Relaxed structures from a DFT study of B on Si's site at the intrinsic stacking fault on (111) in Si (Fd-3m)

They can include metastable forms, forms that only their symmetry keeps from distorting, and reference structures, such as a clean host or a free molecule. Many lattices were held, and may come from another functional. Learned potentials proposed many of the starting structures, and made any amorphous part.

A periodic cell with the fault and a point defect at one site (1 B and 191 Si atoms), relaxed in r2SCAN:
192
Lattice="11.54 -6.6626 0 0 13.3252 0 0 0 25.1684" pbc="T T T"
Si 5.776 -3.335 2.342
Si 9.618 -3.332 2.339
Si 0.001 0 2.336
Si 3.847 -0.001 2.338
Si 7.694 0 2.334
Si 1.924 3.33 2.339
Si 5.765 3.328 2.343
Si 9.618 3.332 2.339
Si 0.001 6.668 2.343
Si 3.848 6.662 2.335
Si 7.695 6.662 2.339
Si 1.924 9.994 2.338
Si 7.701 -4.446 3.138
Si 1.923 -1.11 3.127
Si 5.772 -1.112 3.124
Si 9.618 -1.11 3.124
Si 0.001 2.219 3.127
Si 3.841 2.217 3.137
Si 7.693 2.22 3.124
Si 1.924 5.553 3.124
Si 5.77 5.551 3.124
Si 9.619 5.552 3.127
Si 0.001 8.891 3.137
Si 3.849 8.883 3.124
Si 7.709 -4.451 5.499
Si 1.92 -1.109 5.484
Si 5.772 -1.113 5.48
Si 9.619 -1.11 5.48
Si 0.001 2.216 5.484
Si 3.833 2.212 5.499
Si 7.692 2.22 5.48
Si 5.77 5.55 5.48
Si 1.923 5.553 5.48
Si 9.622 5.554 5.484
Si 0.001 8.9 5.499
Si 3.849 8.883 5.48
Si 9.635 -5.563 6.303
Si 3.846 -2.22 6.266
Si 7.697 -2.223 6.268
Si 1.907 1.1 6.302
Si 5.768 1.108 6.268
Si 9.617 1.113 6.268
Si 0.001 4.439 6.266
Si 3.845 4.44 6.269
Si 7.695 4.442 6.266
Si 1.924 7.776 6.268
Si 5.773 7.771 6.268
Si 0.001 11.124 6.303
Si 3.843 -2.219 8.618
Si 7.7 -2.225 8.621
Si 5.765 1.106 8.621
Si 9.616 1.116 8.621
Si 0 4.436 8.619
Si 3.841 4.439 8.621
Si 7.698 4.443 8.618
Si 1.924 7.779 8.621
Si 5.776 7.769 8.621
Si 9.666 -5.581 8.666
Si 1.875 1.082 8.665
Si 0 11.16 8.666
Si 5.77 -3.331 9.405
Si 9.621 -3.344 9.414
Si 3.835 0.002 9.413
Si 7.693 -0.001 9.41
Si 1.92 3.32 9.414
Si 5.771 3.331 9.405
Si 9.625 3.339 9.414
Si 0 6.662 9.405
Si 3.847 6.663 9.411
Si 7.705 6.664 9.414
Si 1.916 10.003 9.414
Si 0.001 0 9.677
Si 9.647 -3.401 11.781
Si 5.774 -3.334 11.772
B -0.001 0 11.772
Si 3.772 0.008 11.78
Si 7.693 -0.001 11.779
Si 1.894 3.262 11.781
Si 5.766 3.328 11.772
Si 9.662 3.391 11.781
Si 0 6.667 11.772
Si 3.847 6.662 11.779
Si 7.768 6.671 11.781
Si 1.878 10.054 11.781
Si 9.839 -5.681 12.482
Si 1.7 0.981 12.481
Si 0 11.362 12.482
Si 3.844 -2.22 12.555
Si 7.721 -2.248 12.56
Si 5.733 1.099 12.56
Si 9.625 1.147 12.56
Si 0 4.439 12.555
Si 3.819 4.415 12.56
Si 7.696 4.443 12.555
Si 1.914 7.81 12.56
Si 5.807 7.762 12.56
Si 9.649 -5.571 14.868
Si 3.847 -2.222 14.923
Si 7.7 -2.227 14.928
Si 1.892 1.092 14.867
Si 5.761 1.108 14.927
Si 9.618 1.119 14.928
Si 0 4.442 14.923
Si 3.84 4.435 14.928
Si 7.693 4.441 14.923
Si 1.921 7.782 14.928
Si 5.779 7.769 14.928
Si 0 11.141 14.868
Si 9.623 -3.354 15.701
Si 5.771 -3.332 15.718
Si 0.001 0 15.746
Si 3.824 0.005 15.7
Si 7.693 0 15.714
Si 1.917 3.309 15.701
Si 5.769 3.331 15.718
Si 9.633 3.348 15.701
Si -0.001 6.664 15.718
Si 3.846 6.662 15.714
Si 7.716 6.668 15.701
Si 1.907 10.01 15.701
Si 5.77 -3.332 18.071
Si 9.619 -3.34 18.06
Si 0.001 0 18.09
Si 3.839 0.002 18.059
Si 7.693 0 18.068
Si 1.921 3.323 18.06
Si 5.77 3.331 18.071
Si 9.623 3.337 18.059
Si 0 6.662 18.071
Si 3.847 6.662 18.068
Si 7.702 6.665 18.06
Si 1.918 10 18.06
Si 7.695 -4.443 18.856
Si 1.925 -1.111 18.865
Si 5.765 -1.108 18.852
Si 9.616 -1.116 18.852
Si 0 2.222 18.866
Si 3.845 2.22 18.856
Si 7.699 2.224 18.852
Si 1.923 5.546 18.852
Si 5.775 5.555 18.852
Si 9.617 5.552 18.866
Si 0 8.885 18.856
Si 3.842 8.886 18.852
Si 7.694 -4.442 21.213
Si 1.926 -1.112 21.22
Si 5.769 -1.11 21.211
Si 9.617 -1.113 21.211
Si 0.001 2.223 21.221
Si 3.847 2.22 21.213
Si 7.696 2.222 21.211
Si 1.924 5.55 21.211
Si 5.773 5.553 21.211
Si 9.615 5.551 21.221
Si 0.001 8.884 21.213
Si 3.845 8.884 21.211
Si 9.617 -5.552 22.005
Si 3.849 -2.222 22.007
Si 7.693 -2.221 22
Si 1.924 1.111 22.005
Si 5.771 1.111 22
Si 9.618 1.109 22
Si 0 4.444 22.008
Si 3.848 4.442 22
Si 7.692 4.44 22.008
Si 1.924 7.772 22
Si 5.77 7.774 22
Si 0.001 11.104 22.005
Si 9.617 -5.552 24.361
Si 3.85 -2.223 24.364
Si 7.694 -2.221 24.358
Si 1.924 1.11 24.361
Si 5.771 1.11 24.358
Si 9.618 1.11 24.358
Si 0.001 4.444 24.365
Si 3.847 4.441 24.358
Si 7.692 4.44 24.365
Si 1.924 7.773 24.358
Si 5.771 7.773 24.358
Si 0.001 11.104 24.361
Si 9.617 -3.331 25.15
Si 0.001 0 25.148
Si 3.848 0 25.149
Si 7.694 0 25.146
Si 1.925 3.331 25.15
Si 9.618 3.331 25.15
Si 3.847 6.662 25.146
Si 7.694 6.663 25.15
Si 1.924 9.993 25.149
Si 5.774 -3.334 25.152
Si 5.767 3.329 25.152
Si 0.001 6.666 25.152

A periodic cell with the fault and a point defect at one site (1 B and 191 Si atoms), relaxed in r2SCAN:
192
Lattice="11.54 -6.6626 0 0 13.3252 0 0 0 25.1684" pbc="T T T"
Si 9.618 -3.332 2.342
Si 0.001 0 2.337
Si 3.846 -0.001 2.342
Si 7.694 0 2.34
Si 1.923 3.331 2.342
Si 9.617 3.333 2.342
Si 3.847 6.663 2.34
Si 7.695 6.662 2.342
Si 1.924 9.995 2.342
Si 5.78 -3.337 2.351
Si 5.761 3.326 2.351
Si 0 6.673 2.351
Si 7.705 -4.448 3.149
Si 1.923 -1.11 3.129
Si 5.771 -1.112 3.129
Si 9.618 -1.109 3.129
Si 0.001 2.22 3.129
Si 3.836 2.214 3.149
Si 7.692 2.221 3.129
Si 1.923 5.554 3.129
Si 5.77 5.551 3.129
Si 9.619 5.553 3.129
Si 0 8.897 3.149
Si 3.849 8.884 3.129
Si 7.721 -4.458 5.513
Si 1.912 -1.104 5.483
Si 5.77 -1.114 5.484
Si 9.62 -1.109 5.484
Si 0.001 2.208 5.483
Si 3.82 2.205 5.513
Si 7.691 2.222 5.484
Si 5.771 5.549 5.484
Si 1.921 5.553 5.485
Si 9.628 5.559 5.483
Si 0 8.914 5.513
Si 3.849 8.885 5.484
Si 9.646 -5.569 6.331
Si 3.84 -2.217 6.267
Si 7.697 -2.226 6.269
Si 1.896 1.094 6.331
Si 5.765 1.11 6.269
Si 9.619 1.115 6.269
Si 0 4.433 6.267
Si 3.844 4.437 6.269
Si 7.701 4.446 6.267
Si 1.921 7.778 6.269
Si 5.776 7.772 6.269
Si 0.001 11.137 6.331
Si 3.843 -2.218 8.62
Si 7.722 -2.246 8.62
Si 5.735 1.098 8.62
Si 9.624 1.146 8.62
Si 0 4.437 8.62
Si 3.819 4.418 8.62
Si 7.698 4.444 8.62
Si 1.917 7.809 8.62
Si 5.806 7.761 8.62
Si 9.839 -5.681 8.698
Si 1.701 0.982 8.698
Si 0 11.36 8.698
Si 9.646 -3.401 9.391
Si 5.774 -3.333 9.397
B 0 -0.001 9.405
Si 3.773 0.009 9.391
Si 7.693 0 9.399
Si 1.894 3.262 9.392
Si 5.767 3.329 9.397
Si 9.662 3.391 9.392
Si 0.001 6.667 9.397
Si 3.847 6.663 9.399
Si 7.768 6.671 9.392
Si 1.879 10.053 9.391
Si 0 0 11.503
Si 5.769 -3.331 11.765
Si 9.62 -3.342 11.758
Si 3.836 0.002 11.758
Si 7.693 -0.001 11.767
Si 1.92 3.321 11.759
Si 5.771 3.332 11.765
Si 9.624 3.339 11.759
Si 0 6.661 11.765
Si 3.847 6.663 11.767
Si 7.704 6.665 11.759
Si 1.916 10.002 11.759
Si 9.664 -5.58 12.514
Si 1.877 1.083 12.514
Si 0 11.158 12.514
Si 3.843 -2.219 12.558
Si 7.698 -2.226 12.558
Si 5.764 1.108 12.558
Si 9.618 1.116 12.558
Si 0 4.437 12.558
Si 3.842 4.438 12.558
Si 7.697 4.444 12.558
Si 1.922 7.779 12.558
Si 5.776 7.771 12.558
Si 9.633 -5.562 14.893
Si 3.848 -2.222 14.926
Si 7.697 -2.223 14.927
Si 1.907 1.101 14.894
Si 5.767 1.109 14.927
Si 9.617 1.114 14.927
Si 0 4.443 14.926
Si 3.844 4.439 14.927
Si 7.693 4.441 14.926
Si 1.923 7.776 14.927
Si 5.774 7.771 14.927
Si 0 11.123 14.893
Si 5.771 -3.332 15.721
Si 9.62 -3.343 15.709
Si 0 0 15.724
Si 3.836 0.002 15.709
Si 7.693 0 15.72
Si 1.92 3.32 15.71
Si 5.769 3.33 15.721
Si 9.625 3.339 15.71
Si 0 6.664 15.721
Si 3.847 6.662 15.72
Si 7.705 6.665 15.71
Si 1.915 10.002 15.709
Si 5.77 -3.331 18.074
Si 9.618 -3.336 18.067
Si 0 0 18.078
Si 3.843 0.002 18.067
Si 7.694 0 18.074
Si 1.923 3.326 18.067
Si 5.77 3.331 18.074
Si 9.621 3.334 18.067
Si 0 6.662 18.074
Si 3.847 6.662 18.074
Si 7.698 6.664 18.067
Si 1.92 9.997 18.067
Si 7.694 -4.442 18.861
Si 1.924 -1.111 18.864
Si 5.767 -1.109 18.859
Si 9.617 -1.114 18.859
Si 0 2.221 18.864
Si 3.846 2.22 18.861
Si 7.697 2.223 18.859
Si 1.924 5.548 18.859
Si 5.774 5.554 18.859
Si 9.617 5.552 18.864
Si 0 8.884 18.861
Si 3.844 8.885 18.859
Si 7.694 -4.442 21.218
Si 1.925 -1.111 21.221
Si 5.769 -1.11 21.217
Si 9.617 -1.112 21.217
Si 0 2.222 21.221
Si 3.847 2.221 21.218
Si 7.695 2.222 21.217
Si 1.924 5.55 21.217
Si 5.772 5.553 21.217
Si 9.616 5.551 21.221
Si 0.001 8.883 21.218
Si 3.846 8.884 21.217
Si 9.617 -5.552 22.008
Si 3.848 -2.222 22.011
Si 7.693 -2.221 22.006
Si 1.924 1.111 22.007
Si 5.771 1.111 22.006
Si 9.618 1.109 22.006
Si 0 4.443 22.012
Si 3.848 4.442 22.006
Si 7.693 4.441 22.012
Si 1.923 7.772 22.006
Si 5.77 7.774 22.006
Si 0 11.104 22.007
Si 9.617 -5.552 24.364
Si 3.85 -2.222 24.37
Si 7.694 -2.221 24.363
Si 1.924 1.111 24.364
Si 5.771 1.111 24.363
Si 9.617 1.11 24.363
Si 0 4.445 24.37
Si 3.847 4.442 24.363
Si 7.692 4.44 24.37
Si 1.924 7.773 24.363
Si 5.771 7.773 24.363
Si 0.001 11.104 24.364
Si 5.775 -3.334 25.159
Si 9.616 -3.331 25.154
Si 0.001 0 25.15
Si 3.848 0.001 25.154
Si 7.694 0 25.151
Si 1.925 3.331 25.154
Si 5.766 3.329 25.159
Si 9.618 3.33 25.154
Si 0.001 6.667 25.16
Si 3.847 6.663 25.151
Si 7.693 6.663 25.154
Si 1.924 9.993 25.153

A periodic cell with the fault and a point defect at one site (1 B and 191 Si atoms), relaxed in r2SCAN:
192
Lattice="11.54 -6.6626 0 0 13.3252 0 0 0 25.1684" pbc="T T T"
Si 9.623 -3.334 -0.001
Si 5.764 3.328 -0.001
Si 1.923 10.002 -0.001
Si 5.771 -3.331 2.341
Si 0.005 0.003 2.345
Si 3.842 0.003 2.345
Si 7.694 -0.001 2.341
Si 1.924 3.326 2.345
Si 9.616 3.332 2.341
Si 0.001 6.664 2.341
Si 3.846 6.664 2.341
Si 7.694 6.661 2.341
Si 9.632 -3.34 2.361
Si 5.756 3.323 2.361
Si 1.924 10.011 2.361
Si 7.695 -4.442 3.13
Si 5.768 -1.109 3.128
Si 9.619 -1.111 3.13
Si 7.692 2.22 3.13
Si 1.924 5.549 3.128
Si 5.769 5.552 3.13
Si 9.62 5.554 3.128
Si 0 8.886 3.13
Si 3.847 8.886 3.13
Si 1.924 -1.09 3.165
Si 0.018 2.211 3.165
Si 3.829 2.211 3.165
Si 7.697 -4.443 5.484
Si 1.924 -1.053 5.531
Si 5.762 -1.106 5.482
Si 9.62 -1.113 5.484
Si 0.051 2.192 5.531
Si 3.798 2.192 5.531
Si 7.69 2.219 5.484
Si 1.924 5.543 5.483
Si 5.767 5.55 5.484
Si 9.625 5.557 5.482
Si 0.001 8.888 5.484
Si 3.846 8.888 5.484
Si 9.628 -5.544 6.269
Si 3.835 -2.215 6.27
Si 7.689 -2.218 6.261
Si 5.76 1.118 6.27
Si 9.617 1.11 6.267
Si -0.001 4.428 6.27
Si 3.848 4.428 6.27
Si 7.699 4.445 6.261
Si 1.924 7.767 6.261
Si 5.77 7.773 6.267
Si 0.012 11.11 6.27
Si 1.924 1.11 6.534
Si 9.69 -5.563 8.619
Si 3.82 -2.152 8.62
Si 7.69 -2.219 8.612
B 1.923 1.111 8.611
Si 5.698 1.099 8.62
Si 9.617 1.111 8.619
Si 0.047 4.384 8.62
Si 3.8 4.384 8.62
Si 7.697 4.444 8.612
Si 1.924 7.769 8.612
Si 5.77 7.773 8.619
Si 0.027 11.174 8.62
Si 0.221 0.128 9.312
Si 3.626 0.127 9.311
Si 1.923 3.076 9.312
Si 5.744 -3.306 9.394
Si 9.621 -3.334 9.386
Si 7.659 0.01 9.394
Si 5.766 3.328 9.387
Si 9.643 3.357 9.395
Si 0.01 6.627 9.395
Si 3.837 6.627 9.395
Si 7.729 6.672 9.395
Si 1.923 9.999 9.386
Si 0.032 0.019 11.7
Si 3.815 0.018 11.7
Si 1.923 3.295 11.701
Si 5.764 -3.326 11.762
Si 9.617 -3.331 11.755
Si 7.686 0.002 11.762
Si 5.77 3.331 11.756
Si 9.623 3.338 11.762
Si 0.002 6.655 11.762
Si 3.844 6.654 11.762
Si 7.702 6.665 11.762
Si 1.923 9.994 11.756
Si 9.64 -5.558 12.538
Si 3.841 -2.198 12.539
Si 5.747 1.104 12.539
Si 0.017 4.426 12.539
Si 3.83 4.425 12.539
Si 0.006 11.128 12.539
Si 7.693 -2.221 12.557
Si 1.924 1.11 12.583
Si 9.617 1.111 12.554
Si 7.693 4.442 12.557
Si 1.923 7.773 12.557
Si 5.77 7.773 12.554
Si 9.624 -5.555 14.914
Si 3.846 -2.213 14.914
Si 7.695 -2.222 14.926
Si 1.924 1.111 14.944
Si 5.763 1.108 14.914
Si 9.616 1.111 14.925
Si 0.006 4.437 14.914
Si 3.841 4.436 14.914
Si 7.692 4.441 14.926
Si 1.923 7.775 14.926
Si 5.77 7.773 14.925
Si 0.002 11.113 14.914
Si 5.767 -3.329 15.715
Si 9.621 -3.334 15.713
Si 0 0 15.727
Si 3.847 0 15.727
Si 7.689 0.002 15.715
Si 1.923 3.332 15.728
Si 5.766 3.329 15.713
Si 9.62 3.335 15.715
Si 0.001 6.659 15.715
Si 3.846 6.658 15.715
Si 7.698 6.664 15.715
Si 1.924 9.999 15.713
Si 5.769 -3.33 18.072
Si 9.618 -3.332 18.069
Si 3.849 -0.001 18.08
Si 7.692 0.001 18.072
Si 1.924 3.334 18.081
Si 5.769 3.331 18.07
Si 9.618 3.333 18.072
Si 0 6.661 18.072
Si 3.847 6.661 18.072
Si 7.695 6.663 18.072
Si 11.538 6.662 18.08
Si 1.923 9.996 18.069
Si 7.694 -4.44 18.86
Si 1.924 -1.111 18.865
Si 5.772 -1.111 18.868
Si 9.616 -1.111 18.86
Si 0 2.221 18.865
Si 3.847 2.221 18.865
Si 7.693 2.222 18.86
Si 1.924 5.555 18.868
Si 5.771 5.552 18.86
Si 9.615 5.551 18.868
Si 0.001 8.883 18.86
Si 3.846 8.883 18.86
Si 7.694 -4.441 21.218
Si 1.924 -1.111 21.221
Si 5.772 -1.111 21.226
Si 9.617 -1.111 21.218
Si 0 2.222 21.221
Si 3.847 2.221 21.221
Si 7.693 2.221 21.218
Si 1.924 5.555 21.226
Si 5.77 5.552 21.218
Si 9.614 5.551 21.225
Si 0.001 8.884 21.218
Si 3.846 8.884 21.218
Si 9.616 -5.551 22.01
Si 3.847 -2.221 22.011
Si 7.697 -2.222 22.014
Si 1.923 1.111 22.008
Si 5.771 1.111 22.011
Si 9.617 1.111 22.006
Si 0 4.442 22.011
Si 3.847 4.442 22.011
Si 7.69 4.44 22.014
Si 1.924 7.777 22.014
Si 5.77 7.773 22.006
Si 0 11.104 22.011
Si 9.618 -5.552 24.368
Si 3.846 -2.219 24.368
Si 7.699 -2.224 24.372
Si 1.924 1.111 24.364
Si 5.769 1.111 24.368
Si 9.617 1.111 24.364
Si 0.001 4.441 24.368
Si 3.846 4.441 24.368
Si 7.688 4.439 24.372
Si 1.924 7.78 24.372
Si 5.77 7.773 24.363
Si 0.001 11.106 24.368
Si 5.771 -3.331 25.154
Si 0.002 0.001 25.156
Si 3.845 0.001 25.157
Si 7.694 0 25.154
Si 1.923 3.33 25.157
Si 9.617 3.332 25.154
Si 0 6.664 25.154
Si 3.847 6.663 25.154
Si 7.693 6.663 25.153

A periodic cell with the fault and a point defect at one site (1 B and 191 Si atoms), relaxed in r2SCAN:
192
Lattice="11.54 -6.6626 0 0 13.3252 0 0 0 25.1684" pbc="T T T"
Si 9.628 -3.338 0.01
Si 5.757 3.324 0.011
Si 1.923 10.009 0.011
Si 5.772 -3.329 2.344
Si 0.01 0.007 2.346
Si 3.834 0.007 2.346
Si 7.692 -0.003 2.344
Si 1.922 3.319 2.346
Si 9.613 3.334 2.345
Si 0.002 6.664 2.345
Si 3.843 6.664 2.345
Si 7.693 6.66 2.344
Si 9.643 -3.346 2.374
Si 5.742 3.316 2.375
Si 1.923 10.026 2.375
Si 7.698 -4.442 3.129
Si 5.762 -1.106 3.129
Si 9.619 -1.114 3.129
Si 7.687 2.22 3.13
Si 1.923 5.544 3.129
Si 5.766 5.548 3.13
Si 9.623 5.557 3.129
Si 0.001 8.889 3.13
Si 3.844 8.889 3.13
Si 1.922 -1.076 3.195
Si 0.028 2.205 3.194
Si 3.817 2.205 3.195
Si 7.727 -4.453 5.482
Si 5.764 -1.107 5.485
Si 9.643 -1.134 5.482
Si 7.659 2.21 5.482
Si 1.923 5.547 5.485
Si 5.743 5.529 5.482
Si 9.622 5.556 5.485
Si 0.007 8.919 5.482
Si 3.839 8.919 5.482
Si 1.923 -0.856 5.565
Si 0.219 2.095 5.565
Si 3.626 2.094 5.565
Si 9.689 -5.541 6.248
Si 3.8 -2.163 6.248
Si 5.696 1.122 6.248
Si 0.027 4.374 6.248
Si 3.82 4.374 6.248
Si 0.045 11.162 6.248
Si 7.696 -2.222 6.253
B 1.922 1.111 6.262
Si 9.616 1.111 6.254
Si 7.69 4.44 6.253
Si 1.923 7.777 6.253
Si 5.77 7.773 6.254
Si 1.924 1.111 8.341
Si 3.85 -2.208 8.598
Si 7.699 -2.223 8.605
Si 5.761 1.102 8.598
Si 9.617 1.111 8.606
Si 0.013 4.438 8.598
Si 3.835 4.438 8.598
Si 7.689 4.439 8.605
Si 11.538 4.455 8.598
Si 1.924 7.779 8.605
Si 5.771 7.773 8.606
Si 9.627 7.765 8.598
Si 0.049 0.028 9.345
Si 3.799 0.028 9.345
Si 1.924 3.276 9.345
Si 5.769 -3.328 9.392
Si 9.626 -3.336 9.389
Si 7.69 0 9.392
Si 5.762 3.327 9.389
Si 9.619 3.335 9.392
Si 0.003 6.66 9.392
Si 3.845 6.66 9.392
Si 7.698 6.663 9.392
Si 1.924 10.004 9.389
Si 0.018 0.01 11.726
Si 3.831 0.01 11.726
Si 1.924 3.313 11.726
Si 5.769 -3.329 11.761
Si 9.618 -3.331 11.758
Si 7.692 0.001 11.761
Si 5.771 3.332 11.758
Si 9.62 3.334 11.761
Si 0.002 6.66 11.761
Si 3.847 6.66 11.761
Si 7.697 6.664 11.761
Si 1.925 9.995 11.758
Si 9.629 -5.555 12.547
Si 3.845 -2.209 12.547
Si 5.76 1.107 12.547
Si 0.01 4.434 12.547
Si 3.839 4.434 12.547
Si 0.004 11.116 12.547
Si 7.695 -2.221 12.559
Si 1.925 1.111 12.562
Si 9.618 1.111 12.56
Si 7.694 4.442 12.559
Si 1.924 7.774 12.559
Si 5.771 7.773 12.56
Si 9.622 -5.554 14.921
Si 3.848 -2.216 14.921
Si 7.695 -2.221 14.929
Si 1.924 1.111 14.932
Si 5.767 1.109 14.922
Si 9.618 1.111 14.931
Si 0.005 4.44 14.921
Si 3.844 4.44 14.921
Si 7.693 4.442 14.929
Si 1.924 7.774 14.929
Si 5.771 7.773 14.93
Si 0.001 11.109 14.921
Si 5.769 -3.329 15.721
Si 9.62 -3.333 15.718
Si 0.001 0 15.725
Si 3.848 0 15.726
Si 7.692 0.001 15.721
Si 1.924 3.331 15.725
Si 5.768 3.33 15.718
Si 9.619 3.334 15.721
Si 0.002 6.661 15.721
Si 3.847 6.661 15.721
Si 7.697 6.664 15.721
Si 1.924 9.997 15.718
Si 5.77 -3.33 18.077
Si 9.618 -3.332 18.074
Si -0.001 0 18.081
Si 3.848 0 18.081
Si 7.693 0.001 18.077
Si 1.924 3.333 18.081
Si 5.769 3.331 18.074
Si 9.618 3.333 18.077
Si 0.001 6.662 18.077
Si 3.847 6.662 18.077
Si 7.695 6.663 18.077
Si 1.924 9.995 18.074
Si 7.694 -4.441 18.865
Si 1.924 -1.11 18.868
Si 5.772 -1.111 18.872
Si 9.617 -1.111 18.865
Si 0 2.221 18.867
Si 3.847 2.221 18.868
Si 7.693 2.222 18.865
Si 1.924 5.554 18.872
Si 5.771 5.552 18.865
Si 9.616 5.552 18.872
Si 0.001 8.884 18.865
Si 3.846 8.884 18.865
Si 7.694 -4.441 21.223
Si 1.923 -1.111 21.224
Si 5.773 -1.112 21.23
Si 9.617 -1.111 21.223
Si -0.001 2.222 21.224
Si 3.847 2.222 21.224
Si 7.692 2.221 21.223
Si 1.923 5.556 21.23
Si 5.769 5.552 21.223
Si 9.614 5.551 21.23
Si 0 8.885 21.223
Si 3.846 8.885 21.223
Si 9.616 -5.551 22.015
Si 3.846 -2.221 22.015
Si 7.698 -2.223 22.02
Si 1.923 1.111 22.011
Si 5.77 1.111 22.015
Si 9.616 1.111 22.011
Si -0.001 4.442 22.015
Si 3.847 4.442 22.015
Si 7.688 4.439 22.02
Si 1.923 7.779 22.02
Si 5.77 7.773 22.011
Si 0 11.104 22.015
Si 9.617 -5.553 24.372
Si 3.846 -2.219 24.372
Si 7.703 -2.226 24.379
Si 1.922 1.111 24.366
Si 5.768 1.11 24.372
Si 9.616 1.111 24.367
Si 0.001 4.442 24.372
Si 3.844 4.441 24.372
Si 7.682 4.436 24.38
Si 1.923 7.785 24.38
Si 5.769 7.773 24.367
Si -0.001 11.107 24.372
Si 5.771 -3.331 25.157
Si 0 0.001 25.16
Si 3.844 0.001 25.16
Si 7.694 -0.001 25.158
Si 1.922 3.33 25.16
Si 9.614 3.332 25.158
Si 0 6.665 25.158
Si 3.845 6.665 25.158
Si 7.691 6.661 25.157
